Relaxed structures: Fm-3m LaS(100) on P63/mmc V2GaC(0001)

7 cells of LaS(100) on 16 of V2GaC(0001), with [001] along [11-20]; the film is strained by −0.7% and −1.7% in the plane and +0.6% along its normal. The learned potential PET-MAD placed the film on the substrate, for up to three pairs of terminations. DFT then relaxed up to 6 Å on each side of the interface, with the rest of the substrate held and the rest of the film rigid, and the same atoms of each slab alone.

The interface (32 C, 32 Ga, 28 La, 28 S and 64 V atoms), relaxed in r2SCAN+rVV10:
184
Lattice="-5.8241 0 0 -2.912 -20.1751 0 0 0 35.84" pbc="T T F"
Ga -5.823 -18.489 6.837
Ga -2.911 -18.489 6.837
Ga -7.279 -15.967 6.837
Ga -4.367 -15.967 6.837
Ga -5.823 -13.445 6.837
Ga -2.911 -13.445 6.837
Ga -7.279 -10.923 6.837
Ga -4.367 -10.923 6.837
Ga -5.823 -8.401 6.837
Ga -2.911 -8.401 6.837
Ga -4.367 -5.879 6.837
Ga -1.455 -5.879 6.837
Ga -5.823 -3.357 6.837
Ga -2.911 -3.357 6.837
Ga -4.367 -0.835 6.837
Ga -1.455 -0.835 6.837
V -7.28 -19.332 8.922
V -4.368 -19.332 8.922
V -5.824 -16.81 8.922
V -2.912 -16.81 8.922
V -7.28 -14.288 8.922
V -4.368 -14.288 8.922
V -5.824 -11.766 8.922
V -2.912 -11.766 8.922
V -4.368 -9.244 8.922
V -1.456 -9.244 8.922
V -5.824 -6.723 8.922
V -2.912 -6.723 8.922
V -4.368 -4.201 8.922
V -1.456 -4.201 8.922
V -5.824 -1.679 8.922
V -2.912 -1.679 8.922
C -5.826 -20.172 10.023
C -2.914 -20.172 10.023
C -7.282 -17.65 10.023
C -4.37 -17.65 10.023
C -5.826 -15.128 10.023
C -2.914 -15.128 10.023
C -7.282 -12.606 10.023
C -4.37 -12.606 10.023
C -5.826 -10.084 10.023
C -2.914 -10.084 10.023
C -4.37 -7.562 10.023
C -1.458 -7.562 10.023
C -5.826 -5.041 10.023
C -2.914 -5.041 10.023
C -4.37 -2.519 10.023
C -1.458 -2.519 10.023
V -5.825 -18.491 11.125
V -2.913 -18.491 11.125
V -7.281 -15.969 11.125
V -4.369 -15.969 11.125
V -5.825 -13.447 11.125
V -2.913 -13.447 11.125
V -7.281 -10.925 11.125
V -4.369 -10.925 11.125
V -5.825 -8.403 11.125
V -2.913 -8.403 11.125
V -4.369 -5.882 11.125
V -1.457 -5.882 11.125
V -5.825 -3.36 11.125
V -2.913 -3.36 11.125
V -4.369 -0.838 11.125
V -1.457 -0.838 11.125
Ga -7.288 -19.317 13.184
Ga -4.363 -19.317 13.184
Ga -5.825 -16.77 13.21
Ga -2.913 -16.797 13.202
Ga -7.287 -14.282 13.224
Ga -4.363 -14.282 13.224
Ga -5.825 -11.761 13.215
Ga -2.913 -11.796 13.219
Ga -4.357 -9.248 13.213
Ga -1.468 -9.249 13.213
Ga -5.825 -6.699 13.214
Ga -2.913 -6.727 13.22
Ga -4.356 -4.217 13.201
Ga -1.47 -4.217 13.201
Ga -5.825 -1.695 13.178
Ga -2.913 -1.697 13.189
V -5.825 -18.47 15.238
V -4.39 -0.844 15.23
V -1.435 -0.844 15.23
V -2.913 -18.479 15.284
V -7.319 -15.965 15.324
V -4.331 -15.965 15.324
V -5.825 -13.444 15.312
V -7.314 -10.945 15.307
V -4.336 -10.944 15.307
V -5.825 -8.387 15.269
V -2.913 -8.398 15.331
V -4.351 -5.867 15.331
V -1.474 -5.867 15.33
V -5.825 -3.373 15.254
V -2.913 -3.379 15.305
V -2.913 -13.471 15.363
C -5.825 -20.171 16.253
C -5.825 -10.082 16.343
C -2.913 -20.172 16.372
C -7.309 -17.669 16.39
C -4.341 -17.669 16.39
C -5.825 -15.14 16.386
C -2.913 -10.1 16.45
C -4.341 -7.557 16.424
C -1.485 -7.557 16.424
C -5.825 -5.042 16.418
C -4.365 -2.505 16.364
C -1.462 -2.505 16.364
C -2.913 -15.146 16.536
C -7.314 -12.62 16.452
C -4.336 -12.62 16.452
C -2.913 -5.006 16.481
V -7.217 -19.37 17.42
V -4.433 -19.371 17.419
V -5.825 -16.851 17.375
V -5.825 -11.752 17.416
V -5.825 -6.785 17.44
V -5.825 -1.697 17.41
V -2.913 -1.588 17.418
V -7.2 -14.302 17.538
V -4.449 -14.302 17.538
V -4.408 -9.248 17.463
V -1.418 -9.247 17.463
V -4.413 -4.14 17.501
V -1.413 -4.139 17.501
V -2.913 -16.887 17.626
V -2.913 -11.759 17.645
V -2.913 -6.656 17.585
S -5.824 -8.581 19.399
S -5.824 -3.064 19.393
S -2.914 -0.03 19.43
S -5.824 -14.4 19.786
La -5.825 -11.52 19.868
La -5.824 -17.292 19.955
S -2.913 -5.891 20.026
S -2.912 -17.288 20.091
S -2.913 -11.586 20.125
La -2.913 -8.72 20.133
La -2.912 -2.979 20.123
La -5.826 -0.025 20.061
La -2.913 -14.417 20.162
La -5.826 -5.775 20.16
S -5.825 -11.567 22.835
S -5.825 -17.349 22.878
La -5.824 -14.457 22.936
La -2.912 -5.807 22.947
La -2.911 -0.082 22.925
La -2.913 -17.355 22.978
S -2.912 -14.465 23.033
La -2.913 -11.572 23.002
La -5.825 -8.688 23.015
S -2.912 -8.701 23.024
S -5.824 -5.822 23.033
La -5.826 -2.929 22.959
S -2.914 -2.938 23.023
S -5.823 -0.051 22.986
La -5.824 -17.348 25.902
S -2.915 -17.348 25.894
S -5.827 -14.466 25.894
La -2.912 -14.466 25.902
La -5.824 -11.584 25.902
S -2.915 -11.584 25.894
S -5.827 -8.701 25.894
La -2.912 -8.701 25.902
La -5.824 -5.819 25.902
S -2.915 -5.819 25.894
S -5.827 -2.937 25.894
La -2.912 -2.937 25.902
La -5.824 -0.055 25.902
S -2.915 -0.055 25.894
La -2.915 -17.347 28.712
La -5.827 -14.465 28.712
La -2.915 -11.583 28.712
La -5.827 -8.701 28.712
La -2.915 -5.818 28.712
La -5.827 -2.936 28.712
La -2.915 -0.054 28.712
S -5.827 -17.347 28.967
S -2.915 -14.465 28.967
S -5.827 -11.583 28.967
S -2.915 -8.7 28.967
S -5.827 -5.818 28.967
S -2.915 -2.936 28.967
S -5.827 -0.054 28.967

The strained slab of Fm-3m LaS(100) alone (28 La and 28 S atoms), relaxed in r2SCAN+rVV10:
56
Lattice="-5.8241 0 0 -2.912 -20.1751 0 0 0 22.4" pbc="T T F"
S -2.91 -17.36 6.68
S -5.822 -14.478 6.68
S -2.91 -11.595 6.68
S -5.822 -8.713 6.68
S -2.91 -5.831 6.68
S -5.822 -2.949 6.68
S -2.91 -0.067 6.68
La -5.822 -17.36 6.941
La -2.91 -14.478 6.941
La -5.822 -11.595 6.941
La -2.91 -8.713 6.941
La -5.822 -5.831 6.941
La -2.91 -2.949 6.941
La -5.822 -0.067 6.941
La -2.91 -17.361 9.724
La -5.822 -14.479 9.724
La -2.909 -11.597 9.725
La -5.822 -8.715 9.725
La -2.91 -5.832 9.724
La -5.822 -2.95 9.724
La -2.91 -0.068 9.724
S -5.821 -17.361 9.755
S -2.909 -14.479 9.755
S -5.821 -11.597 9.755
S -2.909 -8.714 9.755
S -5.821 -5.833 9.755
S -2.909 -2.95 9.755
S -5.821 -0.068 9.755
La -5.819 -17.363 12.666
S -2.91 -17.363 12.658
S -5.822 -14.481 12.658
La -2.907 -14.481 12.666
La -5.819 -11.599 12.666
S -2.91 -11.598 12.658
S -5.822 -8.716 12.658
La -2.907 -8.716 12.666
La -5.819 -5.834 12.666
S -2.91 -5.834 12.658
S -5.822 -2.952 12.658
La -2.907 -2.952 12.666
La -5.819 -0.07 12.666
S -2.91 -0.07 12.658
La -2.91 -17.362 15.476
La -5.823 -14.48 15.476
La -2.91 -11.598 15.476
La -5.823 -8.715 15.476
La -2.91 -5.833 15.476
La -5.823 -2.951 15.476
La -2.91 -0.069 15.476
S -5.822 -17.362 15.731
S -2.91 -14.479 15.731
S -5.822 -11.597 15.731
S -2.91 -8.715 15.731
S -5.822 -5.833 15.731
S -2.91 -2.951 15.731
S -5.822 -0.069 15.731

The interface (32 C, 32 Ga, 28 La, 28 S and 64 V atoms), relaxed in r2SCAN+rVV10:
184
Lattice="-5.8241 0 0 -2.912 -20.1751 0 0 0 36" pbc="T T F"
V -5.825 -18.495 6.53
V -2.913 -18.495 6.53
V -7.281 -15.973 6.53
V -4.369 -15.973 6.53
V -5.825 -13.451 6.53
V -2.913 -13.451 6.53
V -7.281 -10.929 6.53
V -4.369 -10.929 6.53
V -5.825 -8.407 6.53
V -2.913 -8.407 6.53
V -4.369 -5.886 6.53
V -1.457 -5.886 6.53
V -5.825 -3.364 6.53
V -2.913 -3.364 6.53
V -4.369 -0.842 6.53
V -1.457 -0.842 6.53
C -7.279 -17.654 7.571
C -4.367 -17.654 7.571
C -5.823 -15.132 7.571
C -2.911 -15.132 7.571
C -7.279 -12.61 7.571
C -4.367 -12.61 7.571
C -5.823 -10.088 7.571
C -2.911 -10.088 7.571
C -4.367 -7.566 7.571
C -1.455 -7.566 7.571
C -5.823 -5.044 7.571
C -2.911 -5.044 7.571
C -4.367 -2.522 7.571
C -1.455 -2.522 7.571
C -5.823 0 7.571
C -2.911 0 7.571
V -7.278 -19.335 8.672
V -4.366 -19.335 8.672
V -5.822 -16.813 8.672
V -2.91 -16.813 8.672
V -7.278 -14.291 8.672
V -4.366 -14.291 8.672
V -5.822 -11.769 8.672
V -2.91 -11.769 8.672
V -4.366 -9.247 8.672
V -1.454 -9.247 8.672
V -5.822 -6.725 8.672
V -2.91 -6.725 8.672
V -4.366 -4.203 8.672
V -1.454 -4.203 8.672
V -5.822 -1.681 8.672
V -2.91 -1.681 8.672
Ga -5.824 -18.494 10.771
Ga -2.912 -18.494 10.771
Ga -7.28 -15.972 10.771
Ga -4.368 -15.972 10.771
Ga -5.824 -13.45 10.771
Ga -2.912 -13.45 10.771
Ga -7.28 -10.928 10.771
Ga -4.368 -10.928 10.771
Ga -5.824 -8.406 10.771
Ga -2.912 -8.406 10.771
Ga -4.368 -5.884 10.771
Ga -1.456 -5.884 10.771
Ga -5.824 -3.362 10.771
Ga -2.912 -3.362 10.771
Ga -4.368 -0.841 10.771
Ga -1.456 -0.841 10.771
V -7.281 -19.343 12.805
V -4.367 -19.344 12.808
V -5.822 -16.799 12.802
V -2.91 -16.8 12.8
V -7.274 -14.27 12.844
V -4.363 -14.271 12.843
V -2.916 -1.693 12.849
V -5.823 -11.762 12.883
V -2.911 -11.761 12.879
V -4.368 -9.243 12.894
V -1.457 -9.242 12.896
V -5.827 -6.719 12.896
V -2.916 -6.721 12.896
V -4.37 -4.204 12.883
V -1.456 -4.201 12.884
V -5.833 -1.691 12.851
C -2.934 -20.17 13.915
C -7.261 -17.655 13.876
C -4.348 -17.651 13.881
C -5.829 -15.136 13.93
C -2.919 -15.129 13.93
C -2.934 -0.004 13.905
C -7.263 -12.622 13.992
C -4.348 -12.614 13.993
C -5.845 -10.092 14.013
C -2.934 -10.085 14.014
C -4.349 -7.552 14.017
C -1.439 -7.556 14.016
C -5.848 -5.022 14.009
C -2.936 -5.024 14.006
C -4.352 -2.513 13.967
C -1.44 -2.501 13.98
V -5.79 -18.492 14.95
V -2.874 -18.484 14.96
V -7.307 -16 14.989
V -4.385 -16 14.994
V -4.405 -0.813 15.012
V -1.5 -0.792 15.036
V -5.779 -13.489 15.076
V -2.879 -13.482 15.081
V -7.325 -10.948 15.098
V -4.404 -10.942 15.107
V -5.784 -8.403 15.103
V -2.878 -8.399 15.116
V -4.408 -5.857 15.109
V -1.5 -5.858 15.099
V -5.789 -3.315 15.087
V -2.882 -3.323 15.082
Ga -5.947 -16.924 17.034
Ga -7.104 -19.27 17.055
Ga -2.985 -16.881 17.136
Ga -4.23 -19.183 17.151
Ga -7.022 -14.585 17.163
Ga -3.196 -1.551 17.204
Ga -4.124 -14.57 17.284
Ga -6.31 -12.089 17.265
Ga -3.392 -12.042 17.327
Ga -6.825 -9.488 17.272
Ga -3.943 -9.413 17.317
Ga -6.237 -6.868 17.275
Ga -3.316 -6.766 17.305
Ga -1.118 -4.231 17.282
Ga -4.029 -4.134 17.283
Ga -0.279 -1.566 17.256
La -8.06 -19.833 19.895
La -5.025 -16.811 19.926
La -2.284 -13.848 19.933
La -5.096 -10.998 19.948
La -2.214 -8.185 19.93
La -5.109 -5.375 19.935
La -2.172 -2.551 19.919
S -5.137 -19.753 20.541
S -7.956 -16.857 20.537
S -5.184 -13.928 20.581
S -2.186 -11.028 20.607
S -5.126 -8.188 20.61
S -2.197 -5.359 20.608
S -5.09 -2.492 20.588
S -8.027 -19.73 23.256
S -5.108 -16.848 23.253
S -2.213 -13.964 23.265
S -5.117 -11.079 23.279
S -2.205 -8.197 23.29
S -5.114 -5.318 23.285
S -2.198 -2.436 23.27
La -5.115 -19.73 23.387
La -8.02 -16.848 23.384
La -5.125 -13.963 23.4
La -2.206 -11.079 23.412
La -5.117 -8.197 23.416
La -2.203 -5.317 23.415
La -5.111 -2.436 23.406
La -8.027 -19.728 26.319
S -5.118 -19.728 26.311
S -8.03 -16.846 26.311
La -5.115 -16.846 26.319
S -5.118 -13.964 26.311
La -2.203 -13.964 26.319
La -5.115 -11.082 26.319
S -2.206 -11.081 26.311
S -5.118 -8.199 26.311
La -2.203 -8.199 26.319
La -5.115 -5.317 26.319
S -2.206 -5.317 26.311
S -5.118 -2.435 26.311
La -2.203 -2.435 26.319
La -5.118 -19.727 29.129
La -8.03 -16.845 29.129
La -5.118 -13.963 29.129
La -2.206 -11.081 29.129
La -5.119 -8.198 29.129
La -2.206 -5.316 29.129
La -5.119 -2.434 29.129
S -8.03 -19.727 29.384
S -5.118 -16.845 29.384
S -2.206 -13.962 29.384
S -5.118 -11.08 29.384
S -2.206 -8.198 29.384
S -5.118 -5.316 29.384
S -2.206 -2.434 29.384
